Relaxed point defects in Zn2HgMgS4 (I-4)

Each is one defect in a periodic cell, named by the atoms that it adds and removes. Nearby atoms may have rearranged, and its site needn't be the most stable one. Unless it was free, the lattice is the bulk crystal's, which may come from another functional.

S in place of one Hg atom (Hg5Mg6S25Zn12, charge +1, atomic moments summing to 0.7 μB), loosely relaxed in r2SCAN:
48
Lattice="2.809 -8.4269 -5.5181 2.809 8.4269 -5.5181 8.4269 -2.809 5.5181" pbc="T T T"
Zn 5.628 -2.787 -8.312
Zn 5.592 2.797 -8.284
S 4.212 -4.07 -6.959
S 7.143 -1.602 -7.017
S 4.11 1.596 -7.013
Zn 8.451 -2.833 -5.577
Hg 5.603 5.655 -5.47
Hg 5.6 -5.589 -5.416
S 5.687 -0.124 -5.126
S 9.703 -1.464 -4.156
S 4.024 4.156 -4.152
S 4.041 -7.084 -4.102
S 12.785 -4.158 -4.122
S 7.203 -4.137 -4.082
S 4.229 -1.293 -4.053
S 6.943 1.218 -4.082
Mg 5.61 -8.415 -2.783
Mg 11.251 -2.79 -2.795
Mg 11.229 2.794 -2.779
Zn 8.401 5.622 -2.76
Zn 8.44 -5.611 -2.748
Mg 5.696 -2.839 -2.702
Zn 8.462 -0.153 -2.714
Zn 2.761 0.137 -2.69
Mg 5.49 2.84 -2.747
S 4.228 -4.33 -1.451
S 1.367 -1.265 -1.479
S 9.824 1.264 -1.49
S 6.969 4.297 -1.481
S 9.873 -9.973 -1.448
S 6.984 -6.904 -1.431
S 9.886 -4.309 -1.429
S 6.982 -1.294 -1.357
S 4.25 1.292 -1.365
Zn 5.642 -5.574 -0.152
Zn 11.249 -5.624 -0.127
Zn 11.208 -0.001 -0.082
Hg 8.5 -8.403 0.035
Zn 5.634 0.019 0.027
Hg 8.424 2.8 0.015
Hg 8.411 -2.876 0.098
S 10.059 -6.875 1.411
S 6.786 -4.356 1.434
S 4.364 -1.34 1.424
S 9.96 -1.328 1.409
S 6.887 1.362 1.451
Mg 8.427 0.014 2.771
Zn 8.422 -2.819 5.476

S in place of one Zn atom (Hg6Mg6S25Zn11, charge +4), loosely relaxed in r2SCAN:
48
Lattice="2.809 -8.4269 -5.5181 2.809 8.4269 -5.5181 8.4269 -2.809 5.5181" pbc="T T T"
Zn 5.762 -2.825 -8.267
Mg 8.452 -0.098 -8.284
Zn 5.391 2.928 -8.167
S 4.148 -3.936 -6.997
S 7.035 -1.492 -6.936
S 4.167 1.493 -6.926
Hg 5.86 -5.311 -5.829
Zn 8.412 2.774 -5.564
Zn 8.393 -2.77 -5.533
Hg 5.601 -0.006 -5.379
Hg 10.932 0.342 -5.255
Hg 5.93 5.292 -5.225
S 12.909 -4.061 -4.351
S 3.93 -7.178 -4.346
S 7.162 -4.119 -4.085
S 9.673 -1.451 -4.126
S 7.195 1.46 -4.089
S 4.054 4.106 -4.103
S 3.985 -1.439 -4.016
Zn 8.43 -5.579 -2.789
Mg 5.603 -2.773 -2.77
Mg 11.212 -2.723 -2.783
Zn 8.403 -0.03 -2.759
Zn 2.893 0.184 -2.814
Mg 5.613 2.74 -2.765
Zn 8.389 5.369 -2.813
Mg 11.163 2.841 -2.717
S 6.926 -6.86 -1.544
S 4.266 -4.408 -1.523
S 9.916 -4.334 -1.517
S 6.961 -1.263 -1.436
S 9.906 1.221 -1.442
S 6.925 4.324 -1.402
S 4.287 1.24 -1.346
S 9.991 -10.123 -1.169
S 1.289 -1.136 -1.147
Hg 8.166 2.5 -0.248
Hg 8.448 -2.812 -0.111
Zn 11.209 -5.511 -0.016
Zn 5.682 -0.056 0.041
Zn 11.208 -0.066 -0.012
S 0.014 0.004 -0.01
S 9.953 -6.866 1.436
S 6.926 -4.296 1.358
S 9.928 -1.365 1.43
S 4.46 -1.405 1.506
S 6.876 1.295 1.516
Mg 8.523 0.035 2.777

S in place of one Zn atom (Hg6Mg6S25Zn11, charge +2), loosely relaxed in r2SCAN:
48
Lattice="2.809 -8.4269 -5.5181 2.809 8.4269 -5.5181 8.4269 -2.809 5.5181" pbc="T T T"
Zn 5.595 -2.841 -8.259
Mg 8.507 -0.063 -8.184
S 5.683 2.642 -8.2
S 4.102 -4.077 -6.969
S 7.105 -1.617 -6.956
S 4.406 1.504 -6.888
Hg 5.759 -5.422 -5.687
Zn 8.473 -2.839 -5.486
Zn 13.937 -2.796 -5.549
Zn 8.504 2.656 -5.455
Hg 5.853 -0.264 -5.268
Hg 5.36 5.818 -5.339
S 7.158 -4.152 -4.058
S 12.822 -4.182 -4.099
S 4.028 -1.481 -4.087
S 9.712 -1.424 -4.113
S 4.087 4.12 -4.055
S 4.1 -7.062 -3.973
S 7.191 1.426 -4.022
Mg 11.279 -2.777 -2.864
Zn 8.473 -5.613 -2.781
Mg 5.546 -2.864 -2.784
Zn 2.808 0.035 -2.788
Zn 8.447 -0.061 -2.703
Mg 5.645 2.784 -2.714
Zn 8.384 5.63 -2.739
S 6.989 -6.859 -1.469
S 9.907 -4.254 -1.533
S 6.902 -1.309 -1.464
S 9.917 1.261 -1.458
S 9.85 -9.937 -1.436
S 4.09 -4.595 -1.423
S 1.312 -1.177 -1.44
S 4.237 1.253 -1.413
S 6.987 4.334 -1.406
Zn 11.183 -5.53 -0.099
Hg 8.408 -2.836 -0.056
Zn 5.631 -0.006 -0.02
Zn 11.208 0.094 0.017
Hg 8.433 2.764 0.001
Hg 8.475 -8.349 0.051
S 9.815 -6.684 1.303
S 10.003 -1.37 1.341
S 6.782 -4.2 1.359
S 4.345 -1.361 1.391
S 6.879 1.328 1.41
Mg 8.319 -5.499 2.734
Mg 8.431 -0.042 2.704

S in place of one Zn atom (Hg6Mg6S25Zn11, charge +3, atomic moments summing to 0.7 μB), loosely relaxed in r2SCAN:
48
Lattice="2.809 -8.4269 -5.5181 2.809 8.4269 -5.5181 8.4269 -2.809 5.5181" pbc="T T T"
Mg 8.402 -0.101 -8.329
Zn 5.651 -2.83 -8.229
Zn 5.425 2.881 -8.215
S 4.148 -4.043 -6.913
S 7.054 -1.533 -6.945
S 4.169 1.51 -6.929
Hg 5.863 -5.418 -5.745
Zn 8.423 -2.795 -5.548
Hg 5.637 -0.014 -5.447
Hg 10.947 0.29 -5.268
Hg 5.869 5.324 -5.262
S 3.99 -7.134 -4.4
S 7.188 -4.138 -4.078
S 9.654 -1.453 -4.101
S 4.018 -1.446 -4.062
S 7.185 1.474 -4.11
S 4.049 4.13 -4.079
S 12.576 -4.338 -3.91
Zn 8.428 -5.623 -2.777
Mg 5.613 -2.784 -2.791
Zn 8.399 0.013 -2.756
Zn 2.903 0.164 -2.849
Mg 5.653 2.789 -2.758
Zn 8.389 5.438 -2.8
Mg 11.143 -2.745 -2.693
Mg 11.169 2.862 -2.718
S 6.9 -6.895 -1.539
S 4.256 -4.4 -1.533
S 6.967 -1.271 -1.454
S 9.855 -4.376 -1.441
S 4.324 1.247 -1.412
S 9.881 1.27 -1.441
S 6.98 4.326 -1.39
S 10.054 -10.016 -1.31
S 1.379 -1.083 -1.321
Zn 5.602 -5.639 -0.053
Hg 8.427 -2.79 -0.054
Zn 11.217 -5.561 -0.01
Zn 5.667 -0.045 -0.007
Zn 11.234 0.002 -0.046
Hg 8.356 2.678 -0.005
S 9.939 -6.884 1.447
S 6.899 -4.281 1.369
S 9.974 -1.337 1.382
S 4.435 -1.389 1.464
S 6.853 1.28 1.481
Mg 8.534 0.051 2.717
S 8.5 -2.749 5.36

S in place of one Zn atom (Hg6Mg6S25Zn11, charge +1, atomic moments summing to 0.7 μB), relaxed in r2SCAN:
48
Lattice="2.809 -8.4269 -5.5181 2.809 8.4269 -5.5181 8.4269 -2.809 5.5181" pbc="T T T"
Zn 5.589 -2.758 -8.24
S 5.643 2.693 -7.835
S 4.144 -4.055 -6.989
S 7.124 -1.529 -6.971
S 4.309 1.58 -6.67
Hg 5.633 -5.598 -5.588
Zn 8.457 -2.796 -5.506
Zn 8.506 2.665 -5.452
Hg 5.372 5.899 -5.35
Hg 5.837 -0.279 -5.231
S 4.226 -7.229 -4.311
S 7.138 -4.141 -4.115
S 12.825 -4.115 -4.113
S 4.015 -1.527 -4.085
S 9.722 -1.42 -4.101
S 7.209 1.422 -4.008
S 4.07 4.202 -4.025
Mg 5.667 -8.425 -2.813
Zn 8.446 -5.571 -2.805
Mg 5.531 -2.912 -2.768
Mg 11.315 -2.724 -2.825
Zn 2.813 0.021 -2.786
Zn 8.408 5.593 -2.761
Zn 8.444 -0.075 -2.683
Mg 5.64 2.818 -2.747
S 1.307 -1.282 -1.563
S 9.86 -9.971 -1.49
S 6.959 -6.84 -1.505
S 9.929 -4.256 -1.538
S 6.91 -1.351 -1.461
S 4.282 1.253 -1.489
S 9.885 1.266 -1.424
S 6.974 4.353 -1.415
S 4.064 -4.475 -1.197
Hg 8.446 -8.399 -0.056
Zn 11.178 -5.594 -0.111
Zn 5.626 0.002 -0.058
Hg 8.439 -2.84 -0.039
Hg 8.434 2.837 0.043
Zn 11.156 0.141 0.108
S 9.855 -6.839 1.254
S 6.837 -4.247 1.372
S 4.399 -1.368 1.392
S 9.966 -1.357 1.395
S 6.864 1.352 1.393
Mg 8.358 -5.637 2.667
Mg 8.411 0.005 2.728
Zn 8.418 -2.812 5.402

Mg in place of one S atom (Hg6Mg7S23Zn12, charge +2), relaxed in r2SCAN:
48
Lattice="2.809 -8.4269 -5.5181 2.809 8.4269 -5.5181 8.4269 -2.809 5.5181" pbc="T T T"
Zn 5.676 -2.877 -8.217
Zn 5.42 3.183 -7.807
S 7.104 -1.513 -6.976
S 4.172 -4.184 -6.874
S 4.248 1.501 -6.912
Zn 2.91 -2.684 -5.593
Hg 10.879 -0.067 -5.57
Zn 8.385 -2.885 -5.536
Zn 2.847 2.758 -5.497
Mg 3.008 -5.756 -5.389
Hg 5.737 -0.036 -5.393
Zn 8.458 2.825 -5.442
Hg 5.649 5.639 -5.294
Hg 5.479 -6.374 -4.821
S 7.127 -4.27 -4.18
S 12.854 -4.19 -4.052
S 4.123 -1.468 -4.074
S 9.657 -1.539 -4.053
S 7.218 1.48 -4.031
S 4.093 4.11 -4.046
Mg 5.645 -8.386 -2.754
Zn 8.492 -5.549 -2.828
Mg 5.709 -2.846 -2.818
Mg 11.292 -2.802 -2.764
Zn 8.392 5.575 -2.811
Zn 2.918 0.02 -2.726
Zn 8.458 -0.004 -2.721
Mg 5.631 2.783 -2.664
S 6.982 -6.798 -1.459
S 9.927 -4.338 -1.456
S 1.463 -1.395 -1.489
S 10.001 -9.892 -1.351
S 7.007 -1.29 -1.448
S 9.959 1.235 -1.423
S 7.036 4.367 -1.409
S 4.351 -4.259 -1.325
S 4.256 1.283 -1.346
Zn 11.048 5.164 -0.316
Zn 5.664 -0.009 -0.074
Hg 8.479 -2.789 -0.043
Hg 8.449 2.756 -0.028
S 10.047 -7.05 1.381
S 10.042 -1.411 1.425
S 6.889 1.353 1.389
S 6.948 -4.234 1.453
S 4.425 -1.281 1.477
Mg 8.514 0.05 2.569
Mg 8.437 -5.665 2.715

Mg in place of one S atom (Hg6Mg7S23Zn12, charge +4), loosely relaxed in r2SCAN:
48
Lattice="2.809 -8.4269 -5.5181 2.809 8.4269 -5.5181 8.4269 -2.809 5.5181" pbc="T T T"
Zn 5.717 -2.806 -8.349
Mg 8.711 -0.309 -7.928
Zn 5.325 3.197 -7.731
S 4.093 -4.19 -6.901
S 7.008 -1.587 -6.877
S 4.197 1.489 -6.904
Hg 6.152 -5.378 -5.788
Zn 8.436 -2.819 -5.482
Zn 2.852 -2.611 -5.542
Zn 2.812 2.764 -5.5
Zn 8.439 2.83 -5.472
Hg 5.672 0.04 -5.371
Hg 10.858 0.068 -5.416
Hg 5.61 5.594 -5.344
S 12.801 -4.19 -4.053
S 4.077 -1.43 -4.065
S 7.26 1.449 -4.068
S 7.173 -4.116 -4.004
S 9.665 -1.505 -4.01
S 4.08 4.081 -4.046
Zn 8.338 5.509 -2.874
Zn 8.497 -5.613 -2.781
Zn 2.748 -0.01 -2.796
Mg 5.707 2.769 -2.77
Mg 11.2 2.79 -2.782
Mg 11.263 -2.816 -2.744
Mg 5.599 -2.742 -2.734
Zn 8.44 0.004 -2.678
S 6.957 -6.802 -1.474
S 9.892 -4.349 -1.452
S 1.414 -1.378 -1.453
S 4.271 1.195 -1.495
S 9.935 -9.904 -1.363
S 4.323 -4.296 -1.364
S 6.973 -1.251 -1.423
S 9.947 1.242 -1.417
S 6.982 4.371 -1.402
Zn 10.911 5.112 -0.37
Hg 8.41 -2.808 -0.074
Hg 8.437 2.756 -0.076
Mg 11.221 -8.444 -0.018
Zn 5.655 0.015 -0.034
S 10.036 -7.018 1.423
S 6.928 -4.252 1.425
S 9.982 -1.413 1.37
S 4.405 -1.328 1.416
S 6.859 1.394 1.365
Mg 8.412 -0.032 2.48

Mg in place of one S atom (Hg6Mg7S23Zn12, charge -2), relaxed in r2SCAN:
48
Lattice="2.809 -8.4269 -5.5181 2.809 8.4269 -5.5181 8.4269 -2.809 5.5181" pbc="T T T"
Zn 5.569 -2.91 -8.138
Zn 6.138 2.121 -7.653
S 7.095 -1.514 -7.031
S 4.132 -4.262 -6.805
S 4.031 1.499 -6.777
Zn 8.475 -2.72 -5.552
Hg 5.662 -0.069 -5.491
Zn 2.984 -8.356 -5.381
Hg 6 -6.471 -5.061
Mg 3.446 -5.903 -4.743
S 12.827 -4.223 -4.053
S 7.203 -3.994 -4.145
S 4.056 -1.525 -4.14
S 9.778 -1.404 -4.123
S 7.247 1.457 -4.127
S 4.041 4.164 -4.049
Mg 5.193 -8.044 -2.989
Zn 8.336 -5.534 -2.853
Mg 5.621 -2.824 -2.755
Mg 11.29 -2.794 -2.795
Zn 2.803 -0.06 -2.791
Zn 8.461 -0.029 -2.765
Mg 5.679 2.829 -2.834
S 4.481 1.101 -1.719
S 9.836 -10.014 -1.46
S 6.905 -6.825 -1.512
S 9.891 -4.358 -1.508
S 1.308 -1.293 -1.497
S 6.98 4.363 -1.453
S 7.022 -1.311 -1.415
S 9.882 1.269 -1.423
S 4.246 -4.235 -1.291
Hg 8.403 -8.315 -0.17
Zn 11.199 -5.621 -0.082
Zn 5.681 -5.548 -0.01
Hg 8.481 -2.864 -0.014
Zn 5.593 -0.068 -0.033
Hg 2.775 -2.686 0.057
Zn 11.158 0.017 0.093
Hg 8.429 2.838 0.053
S 10.067 -7.05 1.384
S 6.812 1.353 1.399
S 6.929 -4.271 1.466
S 9.908 -1.359 1.486
S 4.255 -1.221 1.507
Mg 8.491 -5.714 2.72
Zn 5.56 -2.755 2.704
Mg 8.334 0.003 2.765

Mg in place of one S atom (Hg6Mg7S23Zn12, charge +3, atomic moments summing to 0.5 μB), loosely relaxed in r2SCAN:
48
Lattice="2.809 -8.4269 -5.5181 2.809 8.4269 -5.5181 8.4269 -2.809 5.5181" pbc="T T T"
Zn 5.684 -2.871 -8.279
Mg 8.649 -0.185 -8.043
Zn 5.366 3.165 -7.772
S 4.119 -4.145 -6.942
S 7.048 -1.559 -6.928
S 4.212 1.48 -6.899
Zn 2.888 -2.664 -5.588
Zn 8.412 -2.843 -5.521
Hg 10.96 -0.016 -5.473
Zn 2.828 2.754 -5.492
Mg 3.061 -5.755 -5.425
Hg 5.701 -0.003 -5.372
Zn 8.444 2.822 -5.434
Hg 5.801 -5.86 -5.282
Hg 5.636 5.592 -5.314
S 7.181 -4.168 -4.055
S 12.837 -4.189 -4.051
S 4.1 -1.473 -4.072
S 9.658 -1.513 -4.044
S 7.222 1.467 -4.029
S 4.091 4.086 -4.047
Zn 8.494 -5.595 -2.762
Mg 11.268 -2.811 -2.766
Zn 2.817 -0.029 -2.775
Mg 11.249 2.739 -2.803
Zn 8.408 5.539 -2.801
Mg 5.646 -2.794 -2.747
Zn 8.45 -0.002 -2.699
Mg 5.655 2.785 -2.694
S 1.44 -1.411 -1.467
S 6.98 -6.814 -1.429
S 9.909 -4.335 -1.444
S 7 -1.276 -1.421
S 4.266 1.199 -1.43
S 9.957 1.23 -1.417
S 7.015 4.367 -1.395
S 9.999 -9.888 -1.344
S 4.334 -4.303 -1.341
Zn 10.987 5.134 -0.343
Hg 8.446 -2.811 -0.031
Zn 5.663 -0.018 -0.04
Hg 8.455 2.751 -0.04
S 10.076 -7.068 1.379
S 10.009 -1.412 1.413
S 6.856 1.378 1.379
S 6.948 -4.264 1.46
S 4.435 -1.341 1.453
Mg 8.454 0.022 2.531

Mg in place of one S atom (Hg6Mg7S23Zn12, charge -1, atomic moments summing to 0.5 μB), relaxed in r2SCAN:
48
Lattice="2.809 -8.4269 -5.5181 2.809 8.4269 -5.5181 8.4269 -2.809 5.5181" pbc="T T T"
Zn 5.645 -0.053 -10.967
Zn 5.608 -2.879 -8.133
Zn 5.952 2.124 -7.866
S 7.101 -1.466 -7.021
S 4.131 -4.227 -6.816
S 4.036 1.455 -6.746
Zn 8.446 -2.727 -5.556
Hg 5.662 -0.077 -5.413
Zn 2.762 2.833 -5.411
Hg 5.936 -6.48 -5.103
Mg 3.366 -5.863 -4.935
S 7.191 -4.063 -4.185
S 4.049 -1.538 -4.1
S 9.744 -1.423 -4.104
S 7.264 1.46 -4.111
S 12.801 -4.226 -4.037
S 4.062 4.182 -4.037
Mg 5.278 -8.063 -2.969
Zn 8.367 -5.53 -2.85
Mg 5.624 -2.885 -2.771
Mg 11.265 -2.797 -2.772
Zn 2.825 -0.034 -2.766
Mg 5.708 2.849 -2.82
Zn 8.45 -0.023 -2.734
S 4.51 1.12 -1.702
S 6.914 -6.814 -1.517
S 9.883 -4.355 -1.494
S 9.897 -9.92 -1.383
S 4.224 -4.347 -1.361
S 1.356 -1.287 -1.424
S 7.013 -1.346 -1.433
S 9.906 1.266 -1.413
S 7.007 4.401 -1.443
Hg 8.311 -8.294 -0.064
Zn 11.196 -5.591 -0.069
Zn 5.628 -0.075 -0.05
Zn 5.676 -5.551 0
Hg 8.484 -2.846 -0.003
Hg 8.42 2.82 0.003
Hg 2.874 -2.763 0.066
S 10.041 -7.033 1.388
S 6.832 1.361 1.384
S 6.924 -4.25 1.483
S 9.931 -1.361 1.49
S 4.299 -1.226 1.506
Zn 5.607 -2.727 2.744
Mg 8.375 0.041 2.72
Mg 8.494 -5.669 2.752

Hg in place of one S atom (Hg7Mg6S23Zn12, charge -2), loosely relaxed in r2SCAN:
48
Lattice="2.809 -8.4269 -5.5181 2.809 8.4269 -5.5181 8.4269 -2.809 5.5181" pbc="T T T"
Zn 5.509 -2.827 -8.221
Zn 5.678 2.9 -7.79
S 7.118 -1.438 -7.088
S 4.28 -4.209 -6.843
S 3.973 1.6 -6.754
Zn 2.911 -2.893 -5.561
Zn 8.431 -2.715 -5.593
Hg 5.663 0.044 -5.626
Hg 5.469 5.809 -5.383
Hg 5.886 -6.356 -4.957
S 12.736 -4.247 -4.193
S 4.14 -1.469 -4.185
S 7.245 -4.022 -4.128
S 9.753 -1.439 -4.131
S 7.221 1.469 -4.144
S 4.007 4.188 -4.072
Hg 3.428 -7.162 -3.983
Zn 2.865 -0.023 -2.865
Mg 11.198 2.694 -2.87
Mg 5.632 2.823 -2.86
Mg 5.69 -8.13 -2.791
Zn 8.43 -5.495 -2.792
Mg 5.647 -2.799 -2.8
Mg 11.336 -2.774 -2.813
Zn 8.436 -0.031 -2.799
S 1.375 -1.393 -1.675
S 4.423 1.163 -1.667
S 10.003 -4.358 -1.459
S 6.929 4.372 -1.5
S 7.031 -1.299 -1.43
S 9.814 1.279 -1.446
S 7.088 -6.784 -1.343
S 4.302 -4.111 -1.22
Hg 8.521 -2.868 -0.06
Zn 5.616 -0.019 -0.076
Zn 5.653 -5.558 -0.007
Hg 8.285 2.792 0.041
Hg 8.584 -8.413 0.052
Zn 11.057 0.054 0.115
S 6.916 -4.242 1.422
S 4.326 -1.257 1.441
S 10.091 -6.972 1.486
S 9.873 -1.352 1.502
S 6.799 1.317 1.459
Zn 5.535 -2.809 2.651
Mg 8.406 0.059 2.849
S 6.963 -1.57 3.944
Zn 8.42 -2.949 5.158

Hg in place of one S atom (Hg7Mg6S23Zn12, charge -4), relaxed in r2SCAN:
48
Lattice="2.809 -8.4269 -5.5181 2.809 8.4269 -5.5181 8.4269 -2.809 5.5181" pbc="T T T"
S 5.496 -0.676 -9.277
Mg 7.888 0.227 -8.385
Zn 5.726 -2.759 -8.2
Zn 6.051 2.336 -7.912
S 4.167 -3.984 -7.042
S 3.999 1.531 -6.856
S 7.213 -1.559 -6.766
Hg 5.627 0.024 -5.597
Hg 5.446 5.707 -5.53
Zn 8.585 -2.835 -5.439
Hg 3.413 -6.211 -5.027
Hg 6.155 -6.534 -4.768
S 4.072 -1.504 -4.174
S 7.214 1.456 -4.131
S 3.978 4.14 -4.136
S 7.249 -4.051 -4.032
S 9.84 -1.463 -4.019
Mg 11.54 -2.969 -2.974
Zn 2.802 -0.017 -2.903
Mg 5.582 2.788 -2.88
Zn 8.096 5.571 -2.925
Zn 8.402 -5.654 -2.79
Mg 5.612 -2.812 -2.794
Mg 11.061 2.762 -2.812
Zn 8.472 0.002 -2.734
S 4.395 1.104 -1.725
S 1.272 -1.284 -1.648
S 6.876 -6.895 -1.454
S 9.932 -4.314 -1.528
S 6.82 4.299 -1.545
S 6.969 -1.289 -1.441
S 9.727 1.368 -1.358
S 4.227 -4.193 -1.327
Zn 11.203 -5.623 -0.093
Hg 8.457 -2.869 -0.097
Hg 8.414 -8.31 0.001
Zn 5.611 -5.582 -0.05
Zn 5.538 -0.047 -0.019
Zn 11.049 0.039 -0.027
Hg 8.532 3.41 0.625
S 9.893 -6.819 1.411
S 6.81 -4.212 1.377
S 4.105 -1.279 1.414
S 9.852 -1.346 1.442
S 6.779 1.229 1.449
Mg 8.347 0.009 2.857
S 6.748 -1.611 3.87
Zn 8.2 -2.889 5.097

Hg in place of one S atom (Hg7Mg6S23Zn12, charge +1, atomic moments summing to 0.6 μB), relaxed in r2SCAN:
48
Lattice="2.809 -8.4269 -5.5181 2.809 8.4269 -5.5181 8.4269 -2.809 5.5181" pbc="T T T"
Zn 5.595 -2.823 -8.276
Zn 5.292 3.149 -7.952
S 7.061 -1.477 -7.015
S 4.213 -4.094 -6.917
S 4.112 1.539 -6.904
Zn 2.886 -2.775 -5.575
Zn 8.444 -2.738 -5.582
Hg 5.648 0.004 -5.459
Hg 5.553 5.63 -5.48
Hg 5.8 -5.629 -5.355
Hg 3.745 -7.053 -4.171
S 12.684 -4.237 -4.108
S 4.065 -1.435 -4.097
S 9.697 -1.403 -4.132
S 7.18 1.493 -4.107
S 4.033 4.165 -4.112
S 7.287 -4.016 -4.044
Zn 8.488 -5.557 -2.78
Mg 5.63 -2.759 -2.787
Mg 11.21 -2.777 -2.803
Zn 8.427 0.024 -2.777
Zn 2.814 0.057 -2.798
Mg 5.61 2.835 -2.799
Mg 5.83 -8.5 -2.657
S 9.826 -9.947 -1.5
S 6.997 -6.8 -1.454
S 1.348 -1.268 -1.486
S 6.986 -1.235 -1.453
S 4.297 1.273 -1.499
S 9.883 1.297 -1.467
S 6.954 4.395 -1.481
S 4.269 -4.311 -1.448
S 9.928 -4.327 -1.429
Zn 10.886 5.286 -0.285
Hg 8.442 -2.785 -0.062
Zn 5.625 0.033 -0.074
Hg 8.301 2.738 -0.067
Hg 8.415 -8.398 -0.005
Zn 5.603 -5.601 -0.018
Zn 11.155 0.017 0.007
S 4.355 -1.337 1.339
S 9.982 -6.917 1.377
S 6.876 -4.235 1.365
S 9.935 -1.333 1.425
S 6.845 1.33 1.433
Mg 8.387 -5.591 2.683
Zn 5.585 -2.816 2.668
Mg 8.45 0.046 2.765

Hg in place of one S atom (Hg7Mg6S23Zn12, charge -1, atomic moments summing to 0.5 μB), relaxed in r2SCAN:
48
Lattice="2.809 -8.4269 -5.5181 2.809 8.4269 -5.5181 8.4269 -2.809 5.5181" pbc="T T T"
Zn 5.558 -2.853 -8.186
Zn 5.408 3.068 -7.961
S 7.12 -1.4 -7.094
S 4.306 -4.211 -6.801
S 4.022 1.598 -6.799
Zn 2.941 -2.845 -5.587
Zn 8.441 -2.711 -5.624
Hg 5.663 0.027 -5.55
Hg 5.551 5.689 -5.431
Hg 5.976 -6.334 -4.81
S 12.696 -4.302 -4.138
S 7.27 -4.013 -4.139
S 4.116 -1.444 -4.143
S 9.742 -1.425 -4.148
S 7.212 1.482 -4.127
S 4.027 4.184 -4.078
Hg 3.422 -7.113 -4.024
Mg 5.794 -8.262 -2.84
Zn 8.448 -5.499 -2.793
Mg 5.652 -2.803 -2.815
Mg 11.304 -2.762 -2.819
Zn 2.853 0.009 -2.799
Zn 8.445 -0.015 -2.799
Mg 5.622 2.824 -2.827
Mg 11.167 2.796 -2.823
S 1.37 -1.347 -1.559
S 4.385 1.212 -1.585
S 9.827 -9.992 -1.513
S 9.999 -4.346 -1.462
S 7.035 -1.298 -1.455
S 6.956 4.378 -1.501
S 7.073 -6.806 -1.373
S 4.279 -4.236 -1.358
S 9.838 1.286 -1.445
Zn 11.053 5.332 -0.26
Hg 8.521 -2.842 -0.061
Zn 5.646 -0.023 -0.094
Hg 8.535 -8.405 0.032
Zn 5.638 -5.586 -0.024
Hg 8.256 2.746 -0.01
Zn 11.094 0.046 0.096
S 9.987 -6.863 1.431
S 6.895 -4.231 1.382
S 4.389 -1.341 1.38
S 9.904 -1.351 1.49
S 6.822 1.304 1.469
Zn 5.595 -2.812 2.676
Mg 8.455 0.065 2.855

Hg in place of one S atom (Hg7Mg6S23Zn12, charge -3, atomic moments summing to 0.6 μB), loosely relaxed in r2SCAN:
48
Lattice="2.809 -8.4269 -5.5181 2.809 8.4269 -5.5181 8.4269 -2.809 5.5181" pbc="T T T"
S 5.564 -0.571 -9.064
Mg 8.13 -0.03 -8.407
Zn 5.241 3.089 -8.168
Zn 5.758 -2.749 -8.108
S 4.195 -4.041 -6.975
S 4.076 1.591 -6.841
S 7.261 -1.562 -6.67
Hg 5.635 0.014 -5.51
Zn 8.64 -2.887 -5.407
Hg 3.217 -6.322 -4.926
Hg 5.969 -6.51 -4.689
S 7.251 -4.119 -4.065
S 4.041 -1.465 -4.105
S 7.215 1.451 -4.097
S 3.986 4.186 -4.092
S 9.889 -1.529 -3.998
Mg 11.583 -2.95 -2.913
Zn 8.202 5.597 -2.92
Zn 8.438 -5.655 -2.8
Mg 5.618 -2.85 -2.833
Zn 8.49 -0.059 -2.769
Zn 2.757 0.009 -2.775
Mg 5.581 2.819 -2.847
Mg 10.956 2.915 -2.749
S 4.334 1.21 -1.62
S 6.881 4.332 -1.555
S 6.888 -6.933 -1.52
S 4.234 -4.427 -1.544
S 9.986 -4.336 -1.54
S 6.967 -1.307 -1.48
S 1.189 -1.229 -1.514
S 9.766 1.294 -1.407
Zn 10.589 5.075 -0.243
Hg 8.43 -8.4 -0.082
Zn 5.596 -5.683 -0.097
Zn 11.258 -5.624 -0.061
Hg 8.493 -2.852 -0.127
Hg 2.754 -2.782 -0.114
Zn 5.616 0.035 -0.072
Zn 11.102 0.068 0.018
Hg 8.717 3.301 0.386
S 6.771 -4.207 1.255
S 6.909 1.381 1.338
S 9.759 -6.652 1.442
S 9.892 -1.357 1.417
S 4.266 -1.277 1.353
Mg 8.397 0.066 2.751
S 6.954 -1.648 3.874

Zn in place of one S atom (Hg6Mg6S23Zn13, charge +2), loosely relaxed in r2SCAN:
48
Lattice="2.809 -8.4269 -5.5181 2.809 8.4269 -5.5181 8.4269 -2.809 5.5181" pbc="T T T"
Zn 5.669 -2.857 -8.237
Zn 5.44 3.152 -7.925
S 7.088 -1.489 -6.989
S 4.157 -4.141 -6.885
S 4.243 1.519 -6.949
Zn 8.352 -2.866 -5.558
Zn 2.887 -2.666 -5.602
Hg 10.833 -0.05 -5.574
Zn 2.846 2.774 -5.532
Zn 8.427 2.847 -5.459
Zn 2.991 -5.772 -5.386
Hg 5.704 -0.009 -5.412
Hg 5.621 5.641 -5.346
Hg 5.406 -6.227 -4.919
S 7.101 -4.256 -4.183
S 12.854 -4.165 -4.073
S 9.626 -1.536 -4.06
S 4.1 -1.444 -4.081
S 4.079 4.119 -4.06
S 7.197 1.497 -4.039
Zn 8.342 5.549 -2.859
Mg 5.668 -8.395 -2.754
Zn 8.478 -5.54 -2.837
Mg 5.68 -2.824 -2.824
Mg 11.283 -2.792 -2.782
Zn 2.881 0.04 -2.744
Zn 8.43 0.005 -2.73
Mg 5.609 2.793 -2.664
S 6.953 -6.776 -1.478
S 9.901 -4.314 -1.469
S 1.43 -1.358 -1.494
S 6.976 -1.27 -1.454
S 9.948 1.248 -1.453
S 4.322 -4.259 -1.363
S 7.021 4.374 -1.407
S 9.991 -9.822 -1.332
S 4.212 1.3 -1.337
Zn 11.053 5.263 -0.302
Hg 8.471 -2.749 -0.057
Zn 5.656 0.03 -0.074
Hg 8.471 2.769 -0.027
S 10.032 -7.05 1.314
S 6.943 -4.221 1.428
S 10.027 -1.37 1.411
S 4.409 -1.276 1.445
S 6.891 1.376 1.385
Mg 8.5 0.072 2.6
Mg 8.434 -5.648 2.701
